Relaxed structures: F-43m LiZnP(110) on Cc BiScO3(010)

4 cells of LiZnP(110) on 1 of BiScO3(010), with [1-11] along [100]; the film is strained by +2.8% and −0.1% in the plane and −0.5% along its normal. The learned potential PET-MAD placed the film on the substrate, for up to three pairs of terminations. DFT then relaxed up to 6 Å on each side of the interface, with the rest of the substrate held and the rest of the film rigid, and the same atoms of each slab alone.

The interface (28 Bi, 44 Li, 84 O, 44 P, 28 Sc and 44 Zn atoms), relaxed in r2SCAN+rVV10:
272
Lattice="9.8554 0 0 3.1643 9.5394 0 0 0 56" pbc="T T F"
O 7.744 7.409 6.962
O 2.59 7.514 7.012
O 6.696 0.191 7.297
O 5.26 9.184 7.326
O 3.398 2.335 7.758
Bi 4.428 7.354 7.85
Bi 7.872 9.281 7.81
O 6.529 4.521 8.01
Sc 11.245 8.618 8.15
Sc 7.896 6.057 8.337
Sc 1.803 1.287 8.409
Sc 4.739 3.571 8.477
Bi 7.828 2.641 8.553
O 9.546 0.689 8.651
Bi 11.278 4.926 8.674
O 10.018 6.947 8.748
O 9.033 4.473 9.153
O 3.651 4.884 9.488
O 5.853 2.31 9.553
O 1.302 2.957 9.669
O 3.156 7.679 9.742
O 7.553 7.339 9.903
O 2.153 0.262 10.121
O 10.587 9.199 10.168
Bi 9.796 0.09 10.712
O 8.321 2.323 10.716
O 11.109 5.437 10.795
Bi 9.661 7.333 10.86
Sc 9.81 3.663 11.124
Sc 6.537 1.275 11.216
Sc 3.261 6.061 11.161
Sc 6.406 8.463 11.247
Bi 3.117 2.504 11.492
O 4.633 0.48 11.603
Bi 6.526 4.78 11.589
O 5.16 6.797 11.639
O 1.119 2.531 12.428
O 3.684 4.45 12.417
O 8.568 4.82 12.395
O 6.078 2.873 12.473
O 2.702 7.301 12.849
O 7.661 7.643 12.805
O 6.986 0.05 12.883
O 5.266 9.22 12.861
Bi 4.948 0.025 13.736
O 3.53 2.054 13.687
O 6.171 5.288 13.69
Bi 4.718 7.301 13.753
Sc 1.598 1.283 14.095
Sc 4.845 3.665 14.058
Sc 8.108 6.053 14.078
Sc 11.355 8.434 14.116
Bi 8.063 2.531 14.421
Bi 1.602 4.795 14.437
O 9.517 0.518 14.484
O 10.04 6.824 14.486
O 6.047 2.531 15.324
O 8.611 4.45 15.313
O 3.641 4.82 15.291
O 1.151 2.873 15.368
O 7.629 7.301 15.745
O 2.733 7.643 15.701
O 2.059 0.05 15.778
O 10.193 9.22 15.756
Bi 0.02 0.025 16.632
O 8.457 2.054 16.582
O 11.099 5.288 16.585
Bi 9.646 7.301 16.648
Sc 6.526 1.283 16.991
Sc 9.773 3.665 16.953
Sc 3.18 6.053 16.974
Sc 6.427 8.434 17.011
Bi 3.136 2.531 17.316
Bi 6.53 4.795 17.333
O 4.589 0.518 17.379
O 5.112 6.824 17.382
O 1.119 2.531 18.22
O 3.684 4.45 18.208
O 8.568 4.82 18.186
O 6.078 2.873 18.264
O 2.702 7.301 18.64
O 7.661 7.643 18.596
O 6.986 0.05 18.674
O 5.266 9.22 18.652
Bi 4.948 0.025 19.527
O 3.53 2.054 19.478
O 6.171 5.288 19.481
Bi 4.718 7.301 19.544
Sc 4.845 3.665 19.849
Sc 1.598 1.283 19.886
Sc 8.108 6.053 19.869
Sc 11.355 8.434 19.907
Bi 8.063 2.531 20.212
Bi 1.602 4.795 20.228
O 9.517 0.518 20.275
O 10.04 6.824 20.278
O 6.047 2.531 21.115
O 8.611 4.45 21.104
O 3.641 4.82 21.082
O 1.151 2.873 21.159
O 7.637 7.334 21.545
O 2.724 7.636 21.472
O 2.062 0.092 21.65
O 10.219 9.238 21.558
O 8.475 2.046 22.337
Bi 9.833 0.038 22.378
O 11.112 5.256 22.359
Bi 9.67 7.316 22.411
Sc 9.769 3.669 22.748
Sc 3.187 6.038 22.748
Sc 6.569 1.321 22.833
Sc 6.439 8.4 22.838
Bi 3.13 2.487 23.013
O 4.584 0.568 23.139
O 5.038 6.975 23.243
Bi 6.492 4.797 23.283
O 3.947 4.418 23.77
O 1.064 2.352 23.878
O 8.677 4.816 24.081
O 6.176 2.85 24.19
O 7.01 0.081 24.437
O 2.565 7.079 24.427
O 7.795 7.65 24.366
O 5.69 9.165 24.804
O 3.44 2.108 25.199
Bi 4.796 0.097 25.273
O 6.259 5.346 25.338
Bi 4.561 7.328 25.449
Sc 11.329 8.386 25.443
Sc 1.395 1.248 25.529
Sc 4.71 3.701 25.559
Sc 8.391 6.149 25.563
O 3.199 9.307 25.988
O 9.997 7.164 26.24
Bi 11.341 4.671 26.558
Bi 7.748 3.122 26.67
O 3.559 4.899 26.659
O 1.035 2.58 26.926
O 5.707 3.152 27.298
O 8.184 5.12 27.404
Li 4.611 4.643 28.2
Li 7.332 6.588 28.504
Li 0.801 2.227 28.69
P 8.038 9.423 28.836
P 4.802 7.121 28.902
Li 10.496 9.38 28.87
Zn 5.693 2.13 29.057
P 8.142 2.261 29.137
Zn 8.973 4.599 29.243
P 11.305 4.825 29.16
Zn 5.806 9.156 29.337
Zn 2.57 6.84 29.423
P 1.605 1.128 30.912
Li 4.094 1.151 30.916
Zn 2.407 3.469 30.914
P 4.794 3.533 30.865
Zn 5.551 5.919 30.881
Zn 8.774 8.295 30.854
Zn 9.041 1.05 31.009
Li 7.208 3.56 30.993
P 7.989 5.932 30.962
Li 3.969 8.327 30.993
P 11.324 8.307 30.95
Li 10.404 6.04 31.073
Zn 5.636 2.327 32.9
P 8.125 2.31 32.93
Li 10.606 2.339 32.923
Li 3.998 4.703 32.901
Zn 8.892 4.694 32.931
P 11.37 4.697 32.917
P 4.762 7.084 32.946
Li 7.225 7.112 32.944
Zn 5.584 9.473 32.944
P 8.028 9.474 32.93
Li 10.476 9.489 32.939
Zn 12.176 7.071 32.96
P 1.56 1.128 34.927
Li 4.029 1.133 34.926
Zn 8.951 1.127 34.925
Zn 2.35 3.511 34.925
P 4.815 3.513 34.927
Li 7.283 3.518 34.926
Zn 5.605 5.896 34.925
P 8.07 5.898 34.927
Li 10.538 5.903 34.926
Li 3.938 8.287 34.926
Zn 8.86 8.281 34.925
P 11.325 8.283 34.927
Zn 5.65 2.319 36.926
P 8.115 2.32 36.928
Li 10.584 2.325 36.927
Li 3.983 4.71 36.927
Zn 8.905 4.704 36.926
P 11.37 4.705 36.928
P 4.77 7.09 36.928
Li 7.238 7.095 36.927
Zn 12.16 7.089 36.926
Zn 5.56 9.473 36.926
P 8.025 9.475 36.928
Li 10.493 9.48 36.927
P 1.56 1.128 38.929
Li 4.029 1.133 38.928
Zn 8.951 1.127 38.927
Zn 2.35 3.511 38.927
P 4.815 3.513 38.929
Li 7.283 3.518 38.928
Zn 5.605 5.896 38.927
P 8.07 5.898 38.929
Li 10.538 5.903 38.928
Li 3.938 8.287 38.928
Zn 8.86 8.281 38.927
P 11.325 8.283 38.929
Zn 5.65 2.319 40.928
P 8.115 2.32 40.93
Li 10.584 2.325 40.929
Li 3.983 4.71 40.929
Zn 8.905 4.704 40.928
P 11.37 4.705 40.93
P 4.77 7.09 40.93
Li 7.238 7.095 40.929
Zn 12.16 7.089 40.928
Zn 5.56 9.473 40.928
P 8.025 9.475 40.93
Li 10.493 9.48 40.929
P 1.56 1.128 42.931
Li 4.029 1.133 42.93
Zn 8.951 1.127 42.929
Zn 2.35 3.511 42.929
P 4.815 3.513 42.931
Li 7.283 3.518 42.93
Zn 5.605 5.896 42.929
P 8.07 5.898 42.931
Li 10.538 5.903 42.93
Li 3.938 8.287 42.93
Zn 8.86 8.281 42.929
P 11.325 8.283 42.931
Zn 5.659 2.307 44.912
P 8.12 2.313 44.905
Li 10.59 2.326 44.924
Li 3.989 4.711 44.924
Zn 8.914 4.691 44.912
P 11.375 4.697 44.905
P 4.775 7.082 44.905
Li 7.244 7.096 44.924
Zn 12.169 7.076 44.912
Zn 5.568 9.461 44.912
P 8.03 9.467 44.905
Li 10.499 9.481 44.924
Li 3.998 1.18 46.842
Li 7.253 3.565 46.842
Li 10.508 5.949 46.842
Li 3.908 8.334 46.842
Zn 8.927 1.163 46.947
Zn 2.326 3.548 46.947
Zn 5.581 5.933 46.947
Zn 8.836 8.318 46.947
P 1.539 1.157 46.957
P 4.794 3.542 46.957
P 8.048 5.927 46.957
P 11.303 8.312 46.957
Zn 5.853 2.035 48.489
Zn 9.108 4.42 48.489
Zn 2.508 6.804 48.489
Zn 5.762 9.189 48.489
P 8.128 2.329 48.912
P 11.383 4.714 48.912
P 4.782 7.098 48.912
P 8.037 9.483 48.912
Li 10.62 2.312 49.095
Li 4.02 4.697 49.095
Li 7.274 7.081 49.095
Li 10.529 9.466 49.095

The strained slab of F-43m LiZnP(110) alone (44 Li, 44 P and 44 Zn atoms), relaxed in r2SCAN+rVV10:
132
Lattice="9.8554 0 0 3.1643 9.5394 0 0 0 33.6" pbc="T T F"
Li 10.624 2.321 6.631
Li 4.024 4.706 6.631
Li 7.279 7.091 6.631
Li 10.534 9.475 6.631
P 8.129 2.333 6.822
P 11.384 4.718 6.822
P 4.784 7.103 6.822
P 8.038 9.488 6.822
Zn 5.854 2.038 7.246
Zn 9.109 4.423 7.246
Zn 2.509 6.808 7.246
Zn 5.764 9.193 7.246
P 1.539 1.157 8.776
Zn 8.929 1.163 8.785
Zn 2.329 3.547 8.785
P 4.794 3.542 8.776
Zn 5.584 5.932 8.785
P 8.049 5.927 8.776
Zn 8.839 8.317 8.785
P 11.304 8.312 8.776
Li 3.997 1.185 8.892
Li 7.252 3.57 8.892
Li 10.507 5.954 8.892
Li 3.907 8.339 8.892
Zn 5.661 2.304 10.818
P 8.122 2.31 10.829
Li 10.594 2.326 10.809
Li 3.993 4.711 10.809
Zn 8.916 4.688 10.818
P 11.377 4.695 10.829
P 4.776 7.08 10.829
Li 7.248 7.096 10.809
Zn 12.171 7.073 10.818
Zn 5.57 9.458 10.818
P 8.031 9.465 10.829
Li 10.503 9.481 10.809
P 1.562 1.126 12.802
Li 4.03 1.131 12.8
Zn 8.952 1.125 12.8
Zn 2.352 3.509 12.8
P 4.817 3.511 12.802
Li 7.285 3.516 12.8
Zn 5.607 5.894 12.8
P 8.072 5.896 12.802
Li 10.54 5.901 12.8
Li 3.939 8.286 12.8
Zn 8.862 8.279 12.8
P 11.327 8.281 12.802
Zn 5.652 2.317 14.8
P 8.117 2.318 14.802
Li 10.585 2.324 14.801
Li 3.985 4.708 14.801
Zn 8.907 4.702 14.8
P 11.372 4.703 14.802
P 4.771 7.088 14.802
Li 7.24 7.093 14.801
Zn 12.162 7.087 14.8
Zn 5.561 9.472 14.8
P 8.026 9.473 14.802
Li 10.495 9.478 14.801
P 1.562 1.126 16.803
Li 4.03 1.131 16.802
Zn 8.952 1.125 16.801
Zn 2.352 3.509 16.801
P 4.817 3.511 16.803
Li 7.285 3.516 16.802
Zn 5.607 5.894 16.801
P 8.072 5.896 16.803
Li 10.54 5.901 16.802
Li 3.939 8.286 16.802
Zn 8.862 8.279 16.801
P 11.327 8.281 16.803
Zn 5.652 2.317 18.802
P 8.117 2.318 18.804
Li 10.585 2.324 18.803
Li 3.985 4.708 18.803
Zn 8.907 4.702 18.802
P 11.372 4.703 18.804
P 4.771 7.088 18.804
Li 7.24 7.093 18.803
Zn 12.162 7.087 18.802
Zn 5.561 9.472 18.802
P 8.026 9.473 18.804
Li 10.495 9.478 18.803
P 1.562 1.126 20.805
Li 4.03 1.131 20.804
Zn 8.952 1.125 20.803
Zn 2.352 3.509 20.803
P 4.817 3.511 20.805
Li 7.285 3.516 20.804
Zn 5.607 5.894 20.803
P 8.072 5.896 20.805
Li 10.54 5.901 20.804
Li 3.939 8.286 20.804
Zn 8.862 8.279 20.803
P 11.327 8.281 20.805
Zn 5.66 2.305 22.786
P 8.122 2.311 22.779
Li 10.592 2.325 22.798
Li 3.991 4.709 22.798
Zn 8.915 4.689 22.786
P 11.377 4.696 22.779
P 4.776 7.08 22.779
Li 7.246 7.094 22.798
Zn 12.17 7.074 22.786
Zn 5.57 9.459 22.786
P 8.031 9.465 22.779
Li 10.501 9.479 22.798
Li 4 1.178 24.716
Li 7.255 3.563 24.716
Li 10.51 5.947 24.716
Li 3.91 8.332 24.716
P 1.54 1.155 24.831
Zn 8.929 1.162 24.822
Zn 2.328 3.546 24.822
P 4.795 3.54 24.831
Zn 5.583 5.931 24.822
P 8.05 5.925 24.831
Zn 8.838 8.316 24.822
P 11.305 8.31 24.831
Zn 5.855 2.033 26.363
Zn 9.11 4.418 26.363
Zn 2.509 6.803 26.363
Zn 5.764 9.188 26.363
P 8.129 2.327 26.786
P 11.384 4.712 26.786
P 4.784 7.097 26.786
P 8.039 9.481 26.786
Li 0.766 2.31 26.969
Li 4.021 4.695 26.969
Li 7.276 7.08 26.969
Li 10.531 9.464 26.969
